Relaxed structures from a DFT study of the reaction SiMe3(NMe2) → SiMe3* + NMe2* (dissociative adsorption) on bare Ru(0001)

They can include metastable forms and reference structures, such as a clean host or a free molecule. Learned potentials proposed many of the starting structures, and made any amorphous part.

A slab (C5H15NRu64Si), relaxed in r2SCAN+rVV10 with the first 32 atoms held:
86
Lattice="10.788 0 0 -5.394 9.3427 0 0 0 25" pbc="T T F"
Ru 0 1.557 6
Ru 2.697 1.557 6
Ru 5.394 1.557 6
Ru 8.091 1.557 6
Ru -1.348 3.893 6
Ru 1.349 3.893 6
Ru 4.046 3.893 6
Ru 6.743 3.893 6
Ru -2.697 6.229 6
Ru 0 6.229 6
Ru 2.697 6.229 6
Ru 5.394 6.229 6
Ru -4.045 8.564 6
Ru -1.348 8.564 6
Ru 1.349 8.564 6
Ru 4.046 8.564 6
Ru 1.349 0.779 8.126
Ru 4.045 0.779 8.126
Ru 6.743 0.779 8.126
Ru 9.44 0.779 8.126
Ru 0 3.114 8.126
Ru 2.697 3.114 8.126
Ru 5.394 3.114 8.126
Ru 8.091 3.114 8.126
Ru -1.348 5.45 8.126
Ru 1.349 5.45 8.126
Ru 4.046 5.45 8.126
Ru 6.743 5.45 8.126
Ru -2.697 7.786 8.126
Ru 0 7.786 8.126
Ru 2.697 7.786 8.126
Ru 5.394 7.786 8.126
Ru 5.393 1.559 10.247
Ru 8.091 1.562 10.246
Ru 4.04 3.892 10.246
Ru 6.744 3.894 10.247
Ru 1.343 8.563 10.246
Ru -0.004 1.557 10.256
Ru 2.696 1.561 10.252
Ru -1.349 3.895 10.258
Ru 1.346 3.904 10.265
Ru -2.7 6.229 10.257
Ru 0.006 6.225 10.266
Ru 2.685 6.223 10.258
Ru 5.393 6.228 10.259
Ru -4.048 8.565 10.251
Ru -1.347 8.564 10.253
Ru 4.043 8.568 10.259
Ru 1.354 0.771 12.296
Ru 4.046 0.782 12.304
Ru 6.739 0.791 12.296
Ru 9.429 0.78 12.299
Ru -0.007 3.098 12.313
Ru 2.708 3.084 12.289
Ru 5.4 3.11 12.296
Ru 8.07 3.105 12.299
Ru 6.734 5.447 12.299
Ru -1.37 5.458 12.313
Ru 4.073 5.452 12.293
Ru -2.706 7.8 12.297
Ru -0.024 7.816 12.289
Ru 2.71 7.814 12.293
Ru 5.401 7.792 12.301
Ru 1.356 5.457 12.42
H -0.392 2.731 14.502
H -1.883 5.319 14.505
H 3.725 5.475 14.558
H 2.56 7.5 14.561
N 1.612 5.607 14.736
H 0.802 7.576 14.849
H 2.909 3.92 14.863
C 2.901 4.983 15.107
C 1.716 7.036 15.103
H 1.146 2.502 15.355
C 0.18 3.007 15.407
C -1.355 5.676 15.408
H -1.305 6.764 15.354
Si 0.277 4.838 15.708
H -0.387 2.558 16.231
H 3.118 5.119 16.175
H -2.026 5.412 16.234
H 1.932 7.16 16.173
C 0.69 5.075 17.523
H 1.619 4.587 17.823
H 0.739 6.122 17.826
H -0.114 4.613 18.105

A slab (C5H15NRu64Si), relaxed in r2SCAN+rVV10 with the first 32 atoms held:
86
Lattice="10.788 0 0 -5.394 9.3427 0 0 0 25" pbc="T T F"
Ru 0 1.557 6
Ru 2.697 1.557 6
Ru 5.394 1.557 6
Ru 8.091 1.557 6
Ru -1.348 3.893 6
Ru 1.349 3.893 6
Ru 4.046 3.893 6
Ru 6.743 3.893 6
Ru -2.697 6.229 6
Ru 0 6.229 6
Ru 2.697 6.229 6
Ru 5.394 6.229 6
Ru -4.045 8.564 6
Ru -1.348 8.564 6
Ru 1.349 8.564 6
Ru 4.046 8.564 6
Ru 1.349 0.779 8.126
Ru 4.045 0.779 8.126
Ru 6.743 0.779 8.126
Ru 9.44 0.779 8.126
Ru 0 3.114 8.126
Ru 2.697 3.114 8.126
Ru 5.394 3.114 8.126
Ru 8.091 3.114 8.126
Ru -1.348 5.45 8.126
Ru 1.349 5.45 8.126
Ru 4.046 5.45 8.126
Ru 6.743 5.45 8.126
Ru -2.697 7.786 8.126
Ru 0 7.786 8.126
Ru 2.697 7.786 8.126
Ru 5.394 7.786 8.126
Ru 5.393 1.559 10.246
Ru 4.044 3.894 10.244
Ru -4.046 8.564 10.25
Ru -0.002 1.561 10.251
Ru 2.695 1.559 10.253
Ru 8.084 1.557 10.256
Ru -1.346 3.905 10.259
Ru 1.343 3.894 10.253
Ru 6.742 3.894 10.252
Ru -2.688 6.227 10.258
Ru -0.008 6.225 10.275
Ru 2.695 6.229 10.255
Ru 5.387 6.227 10.256
Ru -1.351 8.56 10.253
Ru 1.345 8.567 10.254
Ru 4.042 8.565 10.25
Ru 1.347 0.785 12.305
Ru 4.04 0.79 12.298
Ru 6.736 0.78 12.302
Ru 9.436 0.772 12.296
Ru 0.014 3.087 12.289
Ru 2.704 3.1 12.296
Ru 5.382 3.113 12.302
Ru 8.08 3.095 12.295
Ru 1.361 5.446 12.318
Ru 4.054 5.451 12.297
Ru 6.711 5.454 12.289
Ru -2.711 7.815 12.29
Ru 0 7.813 12.306
Ru 2.71 7.802 12.296
Ru 5.381 7.792 12.294
Ru -1.366 5.447 12.426
H 1.863 5.763 14.405
H 8.129 3.467 14.552
H 7.052 5.563 14.619
H -0.288 8.269 14.605
N -1.629 5.317 14.752
H -2.825 7.079 14.827
H -0.922 3.314 14.925
C -1.82 3.899 15.129
H 1.34 4.181 15.066
C -2.873 6.029 15.124
C 1.373 5.255 15.262
C -0.256 7.859 15.626
Si -0.258 6.005 15.734
H 2.079 5.417 16.086
H 0.669 8.232 16.076
H -2.093 3.803 16.189
H -3.065 5.962 16.204
H -1.097 8.303 16.164
C -0.547 5.543 17.53
H -0.387 4.48 17.719
H -1.536 5.811 17.904
H 0.183 6.09 18.133

A slab (C5H15NRu64Si), relaxed in r2SCAN+rVV10 with the first 32 atoms held:
86
Lattice="10.788 0 0 -5.394 9.3427 0 0 0 25" pbc="T T F"
Ru 0 1.557 6
Ru 2.697 1.557 6
Ru 5.394 1.557 6
Ru 8.091 1.557 6
Ru -1.348 3.893 6
Ru 1.349 3.893 6
Ru 4.046 3.893 6
Ru 6.743 3.893 6
Ru -2.697 6.229 6
Ru 0 6.229 6
Ru 2.697 6.229 6
Ru 5.394 6.229 6
Ru -4.045 8.564 6
Ru -1.348 8.564 6
Ru 1.349 8.564 6
Ru 4.046 8.564 6
Ru 1.349 0.779 8.126
Ru 4.045 0.779 8.126
Ru 6.743 0.779 8.126
Ru 9.44 0.779 8.126
Ru 0 3.114 8.126
Ru 2.697 3.114 8.126
Ru 5.394 3.114 8.126
Ru 8.091 3.114 8.126
Ru -1.348 5.45 8.126
Ru 1.349 5.45 8.126
Ru 4.046 5.45 8.126
Ru 6.743 5.45 8.126
Ru -2.697 7.786 8.126
Ru 0 7.786 8.126
Ru 2.697 7.786 8.126
Ru 5.394 7.786 8.126
Ru 5.393 1.559 10.246
Ru 4.044 3.895 10.244
Ru -4.045 8.565 10.25
Ru -0.002 1.561 10.251
Ru 2.695 1.56 10.253
Ru 8.084 1.557 10.257
Ru -1.346 3.905 10.258
Ru 1.342 3.894 10.254
Ru 6.742 3.894 10.252
Ru -2.688 6.228 10.258
Ru -0.009 6.226 10.275
Ru 2.697 6.23 10.255
Ru 5.387 6.227 10.257
Ru -1.351 8.56 10.253
Ru 1.345 8.567 10.253
Ru 4.042 8.566 10.251
Ru 1.346 0.786 12.305
Ru 4.041 0.79 12.299
Ru 6.736 0.777 12.302
Ru 9.438 0.771 12.296
Ru 0.013 3.085 12.289
Ru 2.704 3.098 12.295
Ru 5.379 3.115 12.303
Ru 8.08 3.097 12.296
Ru 1.361 5.446 12.321
Ru 4.058 5.45 12.297
Ru 6.711 5.453 12.289
Ru -2.71 7.814 12.29
Ru -0.002 7.817 12.305
Ru 2.711 7.807 12.296
Ru 5.381 7.793 12.295
Ru -1.369 5.448 12.424
H 1.831 5.817 14.362
H 8.128 3.462 14.545
H 7.049 5.562 14.622
H -0.318 8.271 14.636
N -1.632 5.313 14.756
H -2.827 7.074 14.841
H -0.924 3.309 14.923
H 1.331 4.2 14.978
C -1.823 3.894 15.126
C -2.876 6.022 15.131
C 1.365 5.266 15.211
Si -0.259 5.997 15.734
C -0.27 7.852 15.652
H 2.097 5.4 16.016
H 0.658 8.226 16.097
H -2.099 3.793 16.184
H -3.068 5.949 16.211
H -1.107 8.282 16.207
C -0.519 5.502 17.525
H -0.345 4.438 17.695
H -1.509 5.752 17.913
H 0.209 6.049 18.13

A slab (C5H15NRu64Si), relaxed in r2SCAN+rVV10 with the first 32 atoms held:
86
Lattice="10.788 0 0 -5.394 9.3427 0 0 0 25" pbc="T T F"
Ru 0 1.557 6
Ru 2.697 1.557 6
Ru 5.394 1.557 6
Ru 8.091 1.557 6
Ru -1.348 3.893 6
Ru 1.348 3.893 6
Ru 4.045 3.893 6
Ru 6.743 3.893 6
Ru -2.697 6.228 6
Ru 0 6.228 6
Ru 2.697 6.228 6
Ru 5.394 6.228 6
Ru -4.045 8.564 6
Ru -1.348 8.564 6
Ru 1.348 8.564 6
Ru 4.045 8.564 6
Ru 1.348 0.779 8.126
Ru 4.045 0.779 8.126
Ru 6.743 0.779 8.126
Ru 9.44 0.779 8.126
Ru 0 3.114 8.126
Ru 2.697 3.114 8.126
Ru 5.394 3.114 8.126
Ru 8.091 3.114 8.126
Ru -1.348 5.45 8.126
Ru 1.348 5.45 8.126
Ru 4.045 5.45 8.126
Ru 6.743 5.45 8.126
Ru -2.697 7.786 8.126
Ru 0 7.786 8.126
Ru 2.697 7.786 8.126
Ru 5.394 7.786 8.126
Ru 5.389 1.556 10.246
Ru 4.044 3.894 10.248
Ru 6.742 3.897 10.246
Ru 2.691 6.228 10.246
Ru 5.395 6.23 10.246
Ru -0.003 1.558 10.251
Ru 2.698 1.558 10.253
Ru 8.088 1.562 10.259
Ru -1.353 3.894 10.256
Ru 1.348 3.897 10.252
Ru -2.697 6.231 10.258
Ru -0.003 6.24 10.265
Ru -4.048 8.564 10.257
Ru -1.344 8.56 10.266
Ru 1.336 8.559 10.257
Ru 4.045 8.564 10.26
Ru 1.34 0.793 12.297
Ru 4.021 0.808 12.288
Ru 6.754 0.807 12.294
Ru 9.445 0.788 12.301
Ru 0.005 3.105 12.296
Ru 2.695 3.117 12.305
Ru 5.392 3.126 12.297
Ru 8.082 3.114 12.299
Ru -1.355 5.432 12.314
Ru 1.358 5.419 12.288
Ru 4.052 5.446 12.297
Ru 6.722 5.444 12.298
Ru -2.719 7.794 12.314
Ru 2.724 7.787 12.293
Ru 5.387 7.78 12.299
Ru 0.005 7.792 12.42
H 6.615 0.494 14.549
H -1.674 5.07 14.508
H -3.199 7.66 14.508
H 2.385 7.81 14.548
N 0.272 7.944 14.739
H 4.86 0.572 14.86
H 1.568 6.255 14.853
C 5.777 0.031 15.103
C 1.563 7.318 15.1
H -0.186 4.837 15.445
C -1.149 5.349 15.441
C -2.69 8.006 15.426
H -2.654 9.096 15.396
Si -1.054 7.181 15.729
H 6.008 0.157 16.169
H -1.76 4.914 16.24
H 1.789 7.451 16.167
H -3.368 7.718 16.238
C -0.632 7.436 17.54
H 0.303 6.962 17.841
H -0.593 8.487 17.833
H -1.429 6.971 18.127

A slab (C5H15NRu64Si), relaxed in r2SCAN+rVV10 with the first 32 atoms held:
86
Lattice="10.788 0 0 -5.394 9.3427 0 0 0 25" pbc="T T F"
Ru 0 1.557 6
Ru 2.697 1.557 6
Ru 5.394 1.557 6
Ru 8.091 1.557 6
Ru -1.348 3.893 6
Ru 1.349 3.893 6
Ru 4.046 3.893 6
Ru 6.743 3.893 6
Ru -2.697 6.229 6
Ru 0 6.229 6
Ru 2.697 6.229 6
Ru 5.394 6.229 6
Ru -4.045 8.564 6
Ru -1.348 8.564 6
Ru 1.349 8.564 6
Ru 4.046 8.564 6
Ru 1.349 0.779 8.126
Ru 4.045 0.779 8.126
Ru 6.743 0.779 8.126
Ru 9.44 0.779 8.126
Ru 0 3.114 8.126
Ru 2.697 3.114 8.126
Ru 5.394 3.114 8.126
Ru 8.091 3.114 8.126
Ru -1.348 5.45 8.126
Ru 1.349 5.45 8.126
Ru 4.046 5.45 8.126
Ru 6.743 5.45 8.126
Ru -2.697 7.786 8.126
Ru 0 7.786 8.126
Ru 2.697 7.786 8.126
Ru 5.394 7.786 8.126
Ru -0.003 1.555 10.24
Ru 5.404 1.566 10.249
Ru 8.084 1.566 10.245
Ru -1.357 3.898 10.237
Ru 1.348 3.896 10.241
Ru -0.011 6.23 10.246
Ru -1.351 8.551 10.249
Ru 1.337 8.571 10.24
Ru 2.68 1.566 10.253
Ru 4.047 3.893 10.261
Ru 6.736 3.89 10.262
Ru -2.698 6.235 10.262
Ru 2.693 6.232 10.265
Ru 5.389 6.231 10.252
Ru -4.045 8.562 10.26
Ru 4.04 8.566 10.265
Ru 1.316 0.766 12.298
Ru 4.01 0.8 12.274
Ru 9.449 0.784 12.292
Ru 0 3.115 12.32
Ru 2.692 3.147 12.3
Ru 5.396 3.141 12.305
Ru 8.079 3.124 12.299
Ru 1.35 5.44 12.293
Ru 4.053 5.439 12.305
Ru -1.365 5.454 12.299
Ru 6.732 5.456 12.309
Ru -2.72 7.773 12.305
Ru 2.723 7.771 12.299
Ru 5.408 7.784 12.305
Ru 6.707 0.745 12.368
Ru 0.014 7.834 12.368
N 0.627 8.983 14.057
H 4.158 0.716 14.327
H 2.466 7.921 14.419
Si 0.141 3.065 14.752
C 4.984 0.239 14.898
C 1.631 8.412 14.957
H 2.607 2.683 15.12
H 1.725 1.149 15.16
H 9.447 1.111 15.209
H -0.708 5.389 15.235
H 1.058 5.351 15.158
H 8.505 2.606 15.262
H 5.404 1.033 15.528
C 1.678 2.204 15.453
C 9.465 2.157 15.537
C 0.175 4.801 15.506
H -0.887 8.82 15.528
H 1.18 7.645 15.598
H 2.078 9.195 15.58
H 1.655 2.249 16.549
H -1.237 2.166 16.63
H 0.228 4.741 16.6

A slab (C5H15NRu64Si), relaxed in r2SCAN+rVV10 with the first 32 atoms held:
86
Lattice="10.788 0 0 -5.394 9.3427 0 0 0 25" pbc="T T F"
Ru 0 1.557 6
Ru 2.697 1.557 6
Ru 5.394 1.557 6
Ru 8.091 1.557 6
Ru -1.348 3.893 6
Ru 1.349 3.893 6
Ru 4.046 3.893 6
Ru 6.743 3.893 6
Ru -2.697 6.229 6
Ru 0 6.229 6
Ru 2.697 6.229 6
Ru 5.394 6.229 6
Ru -4.045 8.564 6
Ru -1.348 8.564 6
Ru 1.349 8.564 6
Ru 4.046 8.564 6
Ru 1.349 0.779 8.126
Ru 4.045 0.779 8.126
Ru 6.743 0.779 8.126
Ru 9.44 0.779 8.126
Ru 0 3.114 8.126
Ru 2.697 3.114 8.126
Ru 5.394 3.114 8.126
Ru 8.091 3.114 8.126
Ru -1.348 5.45 8.126
Ru 1.349 5.45 8.126
Ru 4.046 5.45 8.126
Ru 6.743 5.45 8.126
Ru -2.697 7.786 8.126
Ru 0 7.786 8.126
Ru 2.697 7.786 8.126
Ru 5.394 7.786 8.126
Ru 5.389 1.556 10.246
Ru 4.044 3.894 10.248
Ru 6.743 3.897 10.246
Ru 2.691 6.228 10.247
Ru 5.396 6.23 10.247
Ru -0.003 1.558 10.251
Ru 2.699 1.558 10.253
Ru 8.088 1.562 10.259
Ru -1.353 3.893 10.256
Ru 1.348 3.897 10.252
Ru -2.698 6.23 10.258
Ru -0.003 6.24 10.265
Ru -4.048 8.564 10.257
Ru -1.343 8.56 10.265
Ru 1.337 8.559 10.257
Ru 4.045 8.564 10.259
Ru 1.339 0.793 12.297
Ru 4.021 0.809 12.289
Ru 6.755 0.808 12.293
Ru 9.446 0.787 12.301
Ru 0.005 3.104 12.296
Ru 2.696 3.118 12.305
Ru 5.39 3.127 12.296
Ru 8.081 3.113 12.299
Ru -1.354 5.432 12.314
Ru 1.36 5.42 12.288
Ru 4.052 5.446 12.297
Ru 6.72 5.443 12.299
Ru -2.72 7.795 12.313
Ru 2.724 7.788 12.293
Ru 5.386 7.782 12.299
Ru 0.007 7.794 12.418
H -1.743 5.091 14.487
H -3.208 7.678 14.513
H 6.601 0.503 14.56
H 2.381 7.831 14.554
N 0.267 7.949 14.738
H 4.842 0.571 14.839
H 1.575 6.27 14.862
C 5.757 0.036 15.1
C 1.561 7.334 15.105
H -0.194 4.839 15.321
C -1.157 5.346 15.391
C -2.691 8.008 15.433
H -2.65 9.098 15.416
Si -1.057 7.172 15.717
H 5.966 0.167 16.17
H -1.718 4.884 16.212
H 1.782 7.472 16.172
H -3.365 7.712 16.245
C -0.626 7.386 17.532
H 0.292 6.871 17.82
H -0.546 8.429 17.843
H -1.438 6.941 18.114

A slab (C5H15NRu64Si), relaxed in r2SCAN+rVV10 with the first 32 atoms held:
86
Lattice="10.788 0 0 -5.394 9.3427 0 0 0 25" pbc="T T F"
Ru 0 1.557 6
Ru 2.697 1.557 6
Ru 5.394 1.557 6
Ru 8.091 1.557 6
Ru -1.348 3.893 6
Ru 1.349 3.893 6
Ru 4.046 3.893 6
Ru 6.743 3.893 6
Ru -2.697 6.229 6
Ru 0 6.229 6
Ru 2.697 6.229 6
Ru 5.394 6.229 6
Ru -4.045 8.564 6
Ru -1.348 8.564 6
Ru 1.349 8.564 6
Ru 4.046 8.564 6
Ru 1.349 0.779 8.126
Ru 4.045 0.779 8.126
Ru 6.743 0.779 8.126
Ru 9.44 0.779 8.126
Ru 0 3.114 8.126
Ru 2.697 3.114 8.126
Ru 5.394 3.114 8.126
Ru 8.091 3.114 8.126
Ru -1.348 5.45 8.126
Ru 1.349 5.45 8.126
Ru 4.046 5.45 8.126
Ru 6.743 5.45 8.126
Ru -2.697 7.786 8.126
Ru 0 7.786 8.126
Ru 2.697 7.786 8.126
Ru 5.394 7.786 8.126
Ru 5.394 1.559 10.246
Ru 4.044 3.894 10.244
Ru -4.046 8.565 10.25
Ru -0.002 1.561 10.252
Ru 2.695 1.56 10.253
Ru 8.084 1.557 10.257
Ru -1.346 3.905 10.258
Ru 1.342 3.894 10.254
Ru 6.742 3.894 10.253
Ru -2.688 6.227 10.257
Ru -0.008 6.226 10.274
Ru 2.696 6.23 10.256
Ru 5.387 6.227 10.257
Ru -1.351 8.56 10.253
Ru 1.345 8.567 10.253
Ru 4.042 8.566 10.251
Ru 1.347 0.785 12.305
Ru 4.04 0.789 12.299
Ru 6.735 0.777 12.302
Ru 9.438 0.771 12.296
Ru 0.014 3.086 12.289
Ru 2.704 3.098 12.295
Ru 5.379 3.114 12.303
Ru 8.08 3.097 12.296
Ru 1.36 5.447 12.321
Ru 4.057 5.45 12.297
Ru 6.711 5.454 12.29
Ru -2.711 7.814 12.29
Ru -0.003 7.815 12.305
Ru 2.71 7.806 12.295
Ru 5.38 7.793 12.294
Ru -1.368 5.447 12.423
H 1.825 5.79 14.351
H 8.13 3.46 14.542
H 7.049 5.553 14.625
H -0.382 8.269 14.643
N -1.632 5.311 14.756
H -2.831 7.07 14.839
H -0.921 3.308 14.918
H 1.342 4.192 15.025
C -1.821 3.891 15.124
C -2.876 6.018 15.131
C 1.366 5.265 15.221
Si -0.26 5.996 15.736
C -0.272 7.851 15.654
H 2.1 5.436 16.018
H 0.681 8.226 16.039
H -2.096 3.786 16.181
H -3.067 5.948 16.212
H -1.075 8.281 16.26
C -0.52 5.5 17.527
H -0.342 4.436 17.696
H -1.511 5.747 17.914
H 0.206 6.05 18.131

A slab (C5H15NRu64Si), relaxed in r2SCAN+rVV10 with the first 32 atoms held:
86
Lattice="10.788 0 0 -5.394 9.3427 0 0 0 25" pbc="T T F"
Ru 0 1.557 6
Ru 2.697 1.557 6
Ru 5.394 1.557 6
Ru 8.091 1.557 6
Ru -1.348 3.893 6
Ru 1.349 3.893 6
Ru 4.046 3.893 6
Ru 6.743 3.893 6
Ru -2.697 6.229 6
Ru 0 6.229 6
Ru 2.697 6.229 6
Ru 5.394 6.229 6
Ru -4.045 8.564 6
Ru -1.348 8.564 6
Ru 1.349 8.564 6
Ru 4.046 8.564 6
Ru 1.349 0.779 8.126
Ru 4.045 0.779 8.126
Ru 6.743 0.779 8.126
Ru 9.44 0.779 8.126
Ru 0 3.114 8.126
Ru 2.697 3.114 8.126
Ru 5.394 3.114 8.126
Ru 8.091 3.114 8.126
Ru -1.348 5.45 8.126
Ru 1.349 5.45 8.126
Ru 4.046 5.45 8.126
Ru 6.743 5.45 8.126
Ru -2.697 7.786 8.126
Ru 0 7.786 8.126
Ru 2.697 7.786 8.126
Ru 5.394 7.786 8.126
Ru 5.394 1.554 10.248
Ru 8.088 1.555 10.245
Ru -1.351 3.897 10.245
Ru 4.043 3.899 10.248
Ru 6.741 3.893 10.248
Ru -0.005 1.557 10.259
Ru 2.697 1.558 10.259
Ru 1.347 3.906 10.257
Ru -2.697 6.227 10.253
Ru 0.006 6.226 10.264
Ru 2.686 6.225 10.267
Ru 5.39 6.227 10.251
Ru -4.047 8.567 10.251
Ru -1.349 8.566 10.258
Ru 1.346 8.564 10.257
Ru 4.044 8.568 10.256
Ru 1.344 0.77 12.302
Ru 4.049 0.781 12.302
Ru 6.732 0.8 12.299
Ru 9.439 0.792 12.297
Ru -0.02 3.087 12.291
Ru 2.707 3.092 12.296
Ru 5.402 3.113 12.297
Ru 8.078 3.109 12.297
Ru 6.736 5.449 12.305
Ru -1.386 5.457 12.288
Ru 4.078 5.454 12.288
Ru -2.71 7.787 12.298
Ru -0.02 7.801 12.308
Ru 2.706 7.8 12.317
Ru 5.409 7.787 12.294
Ru 1.345 5.44 12.418
H 2.718 8.361 14.418
H 2.424 3.326 14.532
H 0.085 3.421 14.586
H -0.486 7.904 14.591
N 1.33 5.138 14.739
H -0.792 4.959 14.805
H 3.422 4.762 14.893
C 2.47 4.271 15.106
C 0.1 4.399 15.099
H 3.801 7.113 15.105
C 2.89 7.687 15.284
C -0.184 7.612 15.609
Si 1.407 6.663 15.731
H -1.029 7.071 16.042
H 3.094 8.381 16.108
H 2.431 3.986 16.166
H 0.057 4.186 16.176
H -0.062 8.547 16.165
C 1.628 6.167 17.528
H 2.621 5.762 17.731
H 0.887 5.45 17.887
H 1.518 7.07 18.136

A slab (C5H15NRu64Si), relaxed in r2SCAN+rVV10 with the first 32 atoms held:
86
Lattice="10.788 0 0 -5.394 9.3427 0 0 0 25" pbc="T T F"
Ru 0 1.557 6
Ru 2.697 1.557 6
Ru 5.394 1.557 6
Ru 8.091 1.557 6
Ru -1.348 3.893 6
Ru 1.348 3.893 6
Ru 4.045 3.893 6
Ru 6.743 3.893 6
Ru -2.697 6.228 6
Ru 0 6.228 6
Ru 2.697 6.228 6
Ru 5.394 6.228 6
Ru -4.045 8.564 6
Ru -1.348 8.564 6
Ru 1.348 8.564 6
Ru 4.045 8.564 6
Ru 1.348 0.779 8.126
Ru 4.045 0.779 8.126
Ru 6.743 0.779 8.126
Ru 9.44 0.779 8.126
Ru 0 3.114 8.126
Ru 2.697 3.114 8.126
Ru 5.394 3.114 8.126
Ru 8.091 3.114 8.126
Ru -1.348 5.45 8.126
Ru 1.348 5.45 8.126
Ru 4.045 5.45 8.126
Ru 6.743 5.45 8.126
Ru -2.697 7.786 8.126
Ru 0 7.786 8.126
Ru 2.697 7.786 8.126
Ru 5.394 7.786 8.126
Ru 2.693 1.562 10.246
Ru 5.391 1.559 10.247
Ru 4.04 3.894 10.246
Ru 6.744 3.892 10.246
Ru -1.347 8.563 10.246
Ru -0.001 1.558 10.257
Ru 8.088 1.561 10.252
Ru -1.349 3.904 10.266
Ru 1.345 3.895 10.258
Ru -2.689 6.224 10.257
Ru -0.01 6.224 10.266
Ru 2.696 6.229 10.257
Ru 5.39 6.228 10.259
Ru -4.047 8.568 10.259
Ru 1.344 8.566 10.252
Ru 4.044 8.565 10.251
Ru 1.352 0.779 12.299
Ru 4.043 0.792 12.296
Ru 6.736 0.783 12.305
Ru 9.429 0.769 12.296
Ru -0.002 3.097 12.313
Ru 2.712 3.106 12.299
Ru 5.382 3.11 12.296
Ru 8.074 3.084 12.288
Ru 4.047 5.447 12.299
Ru 1.363 5.46 12.313
Ru 6.708 5.452 12.293
Ru -2.715 7.815 12.293
Ru 0.018 7.816 12.288
Ru 2.7 7.799 12.296
Ru 5.38 7.794 12.302
Ru -1.361 5.458 12.42
H 0.38 2.734 14.497
H 1.866 5.324 14.503
H 7.057 5.486 14.556
H -2.56 7.505 14.558
N -1.617 5.608 14.735
H -0.802 7.575 14.845
H 7.866 3.926 14.854
C 7.879 4.989 15.103
C -1.717 7.038 15.1
H -1.154 2.497 15.359
C -0.19 3.006 15.405
C 1.347 5.669 15.416
H 1.306 6.758 15.384
Si -0.288 4.836 15.711
H 0.383 2.558 16.226
H 7.662 5.121 16.171
H 2.02 5.384 16.233
H -1.932 7.164 16.17
C -0.706 5.068 17.526
H -1.634 4.576 17.823
H -0.761 6.114 17.831
H 0.098 4.609 18.107
